Relaxed surfaces of Ti6N9Ge2 (R-3m)

Miller indices refer to the conventional cell with roughly a = 3.0 Å, c = 66.5 Å. A slab's termination, or an adsorbate's site, needn't be the most stable one. Unless it was free, the lattice is the bulk crystal's, which may come from another functional.

A (0001) slab (2 Ge, 9 N and 6 Ti atoms), relaxed in r2SCAN:
17
Lattice="3.0178 0 0 -1.5089 2.6135 0 0 0 33.9377" pbc="T T F"
N 0 0 7.35
Ge 0 1.742 7.944
N 0 1.742 9.801
Ti 1.509 0.871 10.88
N 0 0 12.111
Ti 0 1.742 13.321
N 1.509 0.871 14.546
Ti 0 0 15.76
N 0 1.742 16.969
Ti 1.509 0.871 18.178
N 0 0 19.392
Ti 0 1.742 20.617
N 1.509 0.871 21.827
Ti 0 0 23.058
N 0 1.742 24.137
Ge 0 1.742 25.994
N 1.509 0.871 26.588
